Relaxed structures from a DFT study of Y on Hf's site in HfO2 (P21/c)

They can include metastable forms and reference structures, such as a clean host or a free molecule. Learned potentials proposed many of the starting structures, and made any amorphous part.

A periodic cell (Hf47O96Y, charge -1), relaxed in HSE06:
144
Lattice="-4.2463 10.3485 -5.2284 4.2463 10.3485 5.2284 11.134 -5.1742 -5.2284" pbc="T T T"
Hf 7.787 7.545 -8.924
O 6.201 6.437 -7.933
O 6.681 3.929 -7.729
O 6.677 9.091 -7.706
O 8.506 1.743 -7.034
O 3.393 6.887 -7.044
O 8.529 6.883 -7.041
Hf 5.112 2.804 -6.76
Hf -0.006 7.973 -6.757
Hf 5.113 7.977 -6.752
Hf 7.34 0.226 -6.3
Hf 2.212 5.386 -6.318
Hf 7.334 5.396 -6.313
Hf 2.213 10.563 -6.313
Hf 7.335 10.563 -6.316
O 9.03 -0.777 -5.988
O 3.932 4.303 -6.031
O 9.052 4.308 -6.028
O -1.181 9.466 -6.022
O 3.931 9.479 -6.028
O 9.043 9.465 -6.023
O 10.963 -3.923 -5.26
O 5.752 1.342 -5.335
O 10.899 1.349 -5.338
O 0.65 6.508 -5.345
O 5.759 6.51 -5.335
O 10.898 6.507 -5.345
O 0.653 11.683 -5.339
O 5.763 11.673 -5.345
O 10.888 11.671 -5.344
O 6.244 3.85 -5.114
O 1.13 9.015 -5.113
O 6.239 9.017 -5.104
O 8.06 0.9 -4.394
O 2.954 6.043 -4.429
O 8.069 6.054 -4.43
O -2.114 11.248 -4.429
O 2.953 11.215 -4.42
O 8.081 11.227 -4.432
Hf 9.79 -0.205 -4.145
Hf 4.671 4.961 -4.141
Hf 9.79 4.962 -4.141
Hf -0.44 10.134 -4.135
Hf 4.67 10.132 -4.138
Hf 9.799 10.135 -4.142
Hf 9.813 15.311 -4.14
Hf 6.886 2.384 -3.692
Hf 12.03 2.373 -3.704
Hf 1.768 7.539 -3.698
Hf 6.895 7.55 -3.695
Hf 12.024 7.543 -3.709
Hf 1.775 12.722 -3.699
Hf 6.901 12.719 -3.703
Hf 12.031 12.717 -3.7
O 8.617 -1.714 -3.412
O 3.516 3.446 -3.423
O 8.607 3.472 -3.405
O -1.637 8.649 -3.41
O 3.49 8.628 -3.418
O 8.601 8.648 -3.41
O -1.627 13.819 -3.403
O 3.498 13.799 -3.428
O 8.611 13.809 -3.412
O 5.327 1.253 -2.721
O 10.454 1.266 -2.726
O 0.18 6.447 -2.726
O 5.322 6.43 -2.726
O 10.374 6.428 -2.745
O 0.211 11.605 -2.722
O 5.331 11.604 -2.733
O 10.448 11.615 -2.734
O 5.329 16.778 -2.731
O 0.758 3.969 -2.568
O 5.808 -1.256 -2.5
O 5.807 3.928 -2.492
O 10.93 3.917 -2.504
O 0.685 9.093 -2.497
O 5.796 9.094 -2.494
O 10.919 9.102 -2.505
O 0.689 14.263 -2.499
O 5.809 14.27 -2.51
O 12.656 6.848 -1.864
O 2.526 1.719 -1.806
O 7.632 1.726 -1.796
O 12.771 1.704 -1.82
O 2.515 6.879 -1.82
O 7.628 6.898 -1.806
O 2.52 12.064 -1.813
O 7.641 12.061 -1.815
O 2.521 17.238 -1.817
Y -0.891 2.77 -1.515
Hf 4.233 2.804 -1.523
Hf 9.356 2.8 -1.527
Hf -0.896 7.981 -1.526
Hf 4.228 7.971 -1.528
Hf 9.364 7.973 -1.534
Hf -0.891 13.156 -1.526
Hf 4.238 13.152 -1.532
Hf 1.353 0.204 -1.079
Hf 1.322 5.378 -1.089
Hf 6.46 5.394 -1.082
Hf 11.569 5.38 -1.093
Hf 1.338 10.565 -1.083
Hf 6.462 10.564 -1.084
Hf 1.338 15.738 -1.087
O 3.057 4.305 -0.8
O 8.18 4.31 -0.803
O 13.304 4.294 -0.793
O 3.052 9.467 -0.807
O 8.176 9.472 -0.799
O 3.071 14.674 -0.837
O 4.891 6.509 -0.112
O 10.011 6.502 -0.11
O 4.891 11.679 -0.127
O 5.368 3.845 0.118
O 10.478 3.828 0.116
O 0.237 9.026 0.115
O 5.368 9.016 0.118
O 10.487 9.016 0.115
O 0.222 14.2 0.1
O 5.371 14.182 0.084
O 0.245 19.341 0.116
O 0.287 3.89 0.18
O 7.201 6.044 0.807
O 2.096 6.072 0.793
O 12.338 6.056 0.793
O 2.087 11.219 0.79
O 7.209 11.223 0.795
O 2.082 16.416 0.788
Hf 3.791 4.962 1.086
Hf 8.919 4.958 1.086
Hf 3.803 10.125 1.087
Hf 8.92 10.135 1.084
Hf 3.797 15.295 1.082
Hf 6.019 7.547 1.535
Hf 11.151 7.545 1.524
Hf 6.022 12.726 1.526
O 2.573 13.836 1.716
O 2.611 8.641 1.822
O 7.738 8.637 1.816
O 4.452 6.42 2.503
O 4.527 11.534 2.47
O 4.931 9.057 2.743
Hf 3.353 7.973 3.708

A periodic cell (Hf47O96Y, charge -1), relaxed in DD-r2SCAN (22% exact exchange):
144
Lattice="-4.2408 10.328 -5.2028 4.2408 10.328 5.2028 11.0645 -5.164 -5.2028" pbc="T T T"
Hf 7.723 7.532 -8.881
O 6.143 6.421 -7.89
O 6.633 3.922 -7.697
O 6.63 9.074 -7.674
O 8.429 1.762 -6.98
O 3.343 6.894 -6.992
O 8.454 6.89 -6.989
Hf 5.071 2.794 -6.727
Hf -0.022 7.953 -6.724
Hf 5.072 7.957 -6.72
Hf 7.285 0.222 -6.271
Hf 2.183 5.372 -6.289
Hf 7.28 5.381 -6.283
Hf 2.184 10.538 -6.284
Hf 7.281 10.537 -6.286
O 8.989 -0.747 -5.981
O 3.911 4.314 -6.021
O 9.007 4.319 -6.018
O -1.175 9.468 -6.012
O 3.911 9.481 -6.02
O 8.998 9.466 -6.012
O 5.703 1.341 -5.305
O 10.827 1.348 -5.306
O 0.627 6.496 -5.314
O 5.71 6.498 -5.304
O 10.824 6.495 -5.314
O 10.815 11.649 -5.313
O 0.629 11.661 -5.309
O 5.714 11.651 -5.314
O 10.891 -3.915 -5.229
O 6.206 3.839 -5.095
O 1.118 8.993 -5.095
O 6.202 8.996 -5.085
O 7.992 0.872 -4.352
O 2.914 6.01 -4.391
O 8.003 6.019 -4.391
O -2.128 11.203 -4.389
O 2.912 11.17 -4.38
O 8.015 11.182 -4.392
Hf 9.734 -0.202 -4.125
Hf 4.639 4.953 -4.121
Hf 9.733 4.954 -4.122
Hf -0.446 10.116 -4.115
Hf 4.638 10.114 -4.118
Hf 9.742 10.118 -4.122
Hf 9.755 15.283 -4.119
Hf 6.841 2.381 -3.675
Hf 11.96 2.371 -3.687
Hf 1.749 7.526 -3.681
Hf 6.85 7.537 -3.678
Hf 11.954 7.53 -3.692
Hf 1.755 12.699 -3.682
Hf 6.856 12.696 -3.686
Hf 11.961 12.695 -3.683
O 8.583 -1.734 -3.418
O 3.505 3.417 -3.425
O 8.571 3.441 -3.409
O -1.623 8.609 -3.413
O 3.48 8.589 -3.421
O 8.566 8.608 -3.413
O 3.488 13.749 -3.43
O -1.613 13.77 -3.405
O 8.576 13.759 -3.415
O 5.288 1.248 -2.703
O 10.39 1.26 -2.708
O 0.167 6.432 -2.708
O 5.284 6.414 -2.708
O 10.31 6.409 -2.728
O 0.197 11.579 -2.705
O 5.292 11.578 -2.715
O 10.384 11.589 -2.716
O 5.291 16.741 -2.713
O 0.755 3.964 -2.561
O 5.781 -1.253 -2.494
O 5.779 3.921 -2.486
O 10.877 3.909 -2.497
O 0.682 9.077 -2.491
O 5.769 9.077 -2.488
O 10.866 9.086 -2.499
O 0.687 14.236 -2.493
O 5.782 14.242 -2.504
O 2.495 1.736 -1.779
O 7.576 1.744 -1.768
O 12.69 1.72 -1.792
O 2.485 6.885 -1.794
O 7.573 6.904 -1.779
O 12.568 6.862 -1.833
O 2.489 12.061 -1.785
O 7.585 12.057 -1.789
O 2.491 17.224 -1.79
Y -0.889 2.761 -1.506
Hf 4.211 2.794 -1.515
Hf 9.309 2.791 -1.52
Hf -0.893 7.961 -1.519
Hf 4.206 7.951 -1.521
Hf 9.317 7.953 -1.527
Hf -0.888 13.126 -1.519
Hf 4.216 13.122 -1.525
Hf 1.343 0.199 -1.075
Hf 1.313 5.364 -1.085
Hf 6.425 5.378 -1.078
Hf 11.509 5.366 -1.089
Hf 1.328 10.54 -1.078
Hf 6.427 10.539 -1.08
Hf 1.329 15.703 -1.082
O 3.071 14.666 -0.853
O 3.057 4.317 -0.815
O 8.154 4.321 -0.819
O 13.253 4.308 -0.809
O 3.051 9.469 -0.822
O 8.15 9.473 -0.815
O 4.862 6.498 -0.106
O 9.956 6.49 -0.105
O 4.862 11.657 -0.122
O 5.35 3.834 0.111
O 10.435 3.818 0.109
O 0.244 9.005 0.108
O 5.35 8.995 0.111
O 10.445 8.995 0.108
O 0.229 14.169 0.094
O 5.354 14.151 0.078
O 0.252 19.301 0.11
O 0.295 3.88 0.174
O 2.077 6.04 0.807
O 7.155 6.01 0.821
O 12.265 6.02 0.808
O 2.064 11.173 0.806
O 7.164 11.179 0.808
O 2.062 16.361 0.803
Hf 3.78 4.954 1.081
Hf 8.882 4.95 1.081
Hf 3.791 10.107 1.081
Hf 8.883 10.117 1.079
Hf 3.786 15.268 1.076
Hf 5.995 7.534 1.526
Hf 11.101 7.532 1.514
Hf 5.998 12.702 1.517
O 2.584 13.783 1.683
O 2.619 8.603 1.794
O 7.722 8.598 1.787
O 4.432 6.405 2.496
O 4.509 11.506 2.461
O 4.923 9.04 2.723
Hf 3.35 7.953 3.69

A periodic cell (Hf47O96Y, charge -1), relaxed in r2SCAN:
144
Lattice="-4.2421 10.3633 -5.2226 4.2421 10.3633 5.2226 11.0983 -5.1817 -5.2226" pbc="T T T"
Hf 7.754 7.553 -8.916
O 6.166 6.443 -7.923
O 6.664 3.937 -7.725
O 6.66 9.106 -7.702
O 8.461 1.769 -7.004
O 3.363 6.918 -7.017
O 8.486 6.914 -7.013
Hf 5.095 2.809 -6.751
Hf -0.009 7.985 -6.748
Hf 5.096 7.989 -6.743
Hf 7.31 0.227 -6.297
Hf 2.197 5.395 -6.315
Hf 7.305 5.404 -6.309
Hf 2.197 10.579 -6.309
Hf 7.306 10.578 -6.312
O 9.017 -0.749 -6.006
O 3.928 4.329 -6.046
O 9.035 4.335 -6.044
O -1.169 9.5 -6.037
O 3.927 9.513 -6.045
O 9.026 9.499 -6.038
O 10.921 -3.929 -5.251
O 5.721 1.347 -5.327
O 10.857 1.353 -5.328
O 0.633 6.519 -5.337
O 5.728 6.521 -5.327
O 10.854 6.518 -5.336
O 0.635 11.701 -5.331
O 5.732 11.692 -5.336
O 10.845 11.689 -5.335
O 6.232 3.852 -5.113
O 1.133 9.023 -5.112
O 6.227 9.026 -5.102
O 8.019 0.875 -4.365
O 2.929 6.03 -4.405
O 8.03 6.04 -4.405
O -2.124 11.242 -4.403
O 2.928 11.209 -4.395
O 8.042 11.22 -4.407
Hf 9.764 -0.208 -4.139
Hf 4.658 4.965 -4.135
Hf 9.763 4.966 -4.136
Hf -0.438 10.145 -4.128
Hf 4.657 10.144 -4.132
Hf 9.773 10.148 -4.136
Hf 9.786 15.33 -4.133
Hf 6.86 2.384 -3.691
Hf 11.992 2.374 -3.703
Hf 1.757 7.547 -3.696
Hf 6.87 7.558 -3.694
Hf 11.986 7.551 -3.708
Hf 1.763 12.738 -3.698
Hf 6.876 12.734 -3.702
Hf 11.993 12.733 -3.698
O 8.607 -1.741 -3.433
O 3.516 3.429 -3.44
O 8.594 3.453 -3.424
O -1.623 8.639 -3.428
O 3.492 8.618 -3.436
O 8.589 8.638 -3.428
O -1.613 13.817 -3.42
O 3.499 13.796 -3.445
O 8.599 13.805 -3.431
O 5.3 1.251 -2.715
O 10.414 1.264 -2.721
O 5.297 6.435 -2.721
O 10.334 6.43 -2.74
O 0.168 6.453 -2.72
O 0.199 11.618 -2.716
O 5.305 11.617 -2.728
O 10.409 11.628 -2.729
O 5.303 16.798 -2.725
O 0.766 3.979 -2.569
O 5.802 -1.256 -2.502
O 5.799 3.935 -2.493
O 10.909 3.923 -2.505
O 0.692 9.108 -2.498
O 5.79 9.109 -2.496
O 10.899 9.117 -2.506
O 0.696 14.285 -2.5
O 5.803 14.292 -2.511
O 2.504 1.743 -1.783
O 7.597 1.75 -1.773
O 12.723 1.726 -1.797
O 2.496 6.909 -1.799
O 7.595 6.928 -1.784
O 12.601 6.886 -1.838
O 2.5 12.102 -1.79
O 7.607 12.098 -1.793
O 2.502 17.283 -1.795
Y -0.884 2.775 -1.512
Hf 4.224 2.809 -1.519
Hf 9.334 2.805 -1.524
Hf -0.891 7.993 -1.523
Hf 4.22 7.983 -1.525
Hf 9.343 7.985 -1.531
Hf -0.885 13.176 -1.522
Hf 4.23 13.172 -1.529
Hf 1.347 0.204 -1.08
Hf 1.316 5.388 -1.091
Hf 6.44 5.402 -1.084
Hf 11.534 5.388 -1.095
Hf 1.332 10.581 -1.084
Hf 6.442 10.58 -1.086
Hf 1.332 15.762 -1.088
O 3.077 14.716 -0.858
O 3.063 4.332 -0.82
O 8.172 4.336 -0.824
O 13.283 4.322 -0.815
O 3.058 9.501 -0.827
O 8.168 9.506 -0.82
O 4.87 6.521 -0.109
O 9.975 6.513 -0.107
O 4.87 11.698 -0.125
O 5.366 3.847 0.114
O 10.462 3.83 0.112
O 0.248 9.035 0.111
O 5.366 9.025 0.114
O 10.472 9.025 0.11
O 0.233 14.217 0.097
O 5.369 14.199 0.08
O 0.256 19.366 0.113
O 0.299 3.892 0.177
O 7.172 6.03 0.826
O 12.294 6.04 0.813
O 2.082 6.061 0.812
O 2.07 11.211 0.812
O 7.181 11.217 0.813
O 2.067 16.417 0.808
Hf 3.788 4.966 1.087
Hf 8.902 4.962 1.086
Hf 3.8 10.136 1.087
Hf 8.903 10.147 1.084
Hf 3.795 15.316 1.081
Hf 6.005 7.555 1.53
Hf 11.122 7.553 1.519
Hf 6.008 12.741 1.52
O 2.585 13.831 1.687
O 2.62 8.632 1.799
O 7.735 8.627 1.792
O 4.435 6.426 2.504
O 4.512 11.546 2.468
O 4.933 9.072 2.736
Hf 3.353 7.986 3.706
